Relaxed point defects in HfZr2N4 (Cmcm)

Each is one defect in a periodic cell, named by the atoms that it adds and removes. Nearby atoms may have rearranged, and its site needn't be the most stable one. Unless it was free, the lattice is the bulk crystal's, which may come from another functional.

One interstitial Mg atom (Hf10MgN40Zr20), relaxed in r2SCAN with the lattice free:
71
Lattice="7.7974 -5.231 0.0016 15.5949 0 0 0 -0.0032 10.5686" pbc="T T T"
N 3.106 -0.01 0.098
Zr 4.653 -1.433 0.81
Zr 7.767 -1.364 0.791
Zr 10.903 -1.377 0.806
Zr 14.039 -1.364 0.791
Zr 17.154 -1.433 0.81
N 6.219 -2.882 1.313
N 9.325 -2.854 1.332
N 12.482 -2.854 1.332
N 15.588 -2.882 1.313
N 18.701 -2.887 1.319
N 1.508 -0.266 2.623
N 4.703 -0.266 2.623
N 7.789 -0.24 2.618
N 10.903 -0.248 2.614
N 14.018 -0.24 2.618
Hf 10.903 -4.082 2.679
Hf 7.759 -3.971 2.691
Hf 14.048 -3.971 2.691
Hf 17.142 -3.986 2.712
Hf 20.26 -3.986 2.712
N 6.217 -2.814 4.002
N 9.327 -2.791 3.966
N 12.479 -2.791 3.966
N 15.59 -2.814 4.002
N 18.701 -2.814 3.998
Zr 10.903 -1.306 4.45
Zr 4.655 -1.346 4.477
Zr 7.767 -1.288 4.474
Zr 14.039 -1.288 4.474
Zr 17.152 -1.346 4.477
N 10.903 -5.123 5.089
N 7.77 -5.157 5.194
N 14.037 -5.157 5.194
N 17.145 -5.155 5.185
N 20.257 -5.155 5.185
Zr 9.247 -3.793 5.839
Zr 12.56 -3.793 5.839
Zr 18.701 -3.875 6.05
Zr 6.196 -3.802 6.079
Zr 15.611 -3.802 6.079
N 10.903 -2.373 6.553
N 4.652 -2.346 6.596
N 7.776 -2.345 6.576
N 14.03 -2.345 6.576
N 17.155 -2.346 6.596
N 9.379 -4.969 7.92
N 12.428 -4.969 7.92
N 15.577 -4.974 7.906
N 18.701 -4.998 7.902
N 21.825 -4.974 7.906
Mg 10.903 -3.778 7.919
Hf 3.106 -1.386 7.961
Hf 6.178 -1.2 7.984
Hf 9.288 -1.227 8.002
Hf 12.519 -1.227 8.002
Hf 15.628 -1.2 7.984
N 4.651 -2.409 9.285
N 7.777 -2.416 9.306
N 10.903 -2.441 9.34
N 14.03 -2.416 9.306
N 17.155 -2.409 9.285
Zr 6.199 -3.879 9.762
Zr 15.607 -3.879 9.762
Zr 18.701 -3.946 9.774
Zr 9.255 -3.891 10.015
Zr 12.552 -3.891 10.015
N 6.237 -0.073 10.506
N 9.345 -0.085 10.473
N 12.462 -0.085 10.473
N 15.57 -0.073 10.506
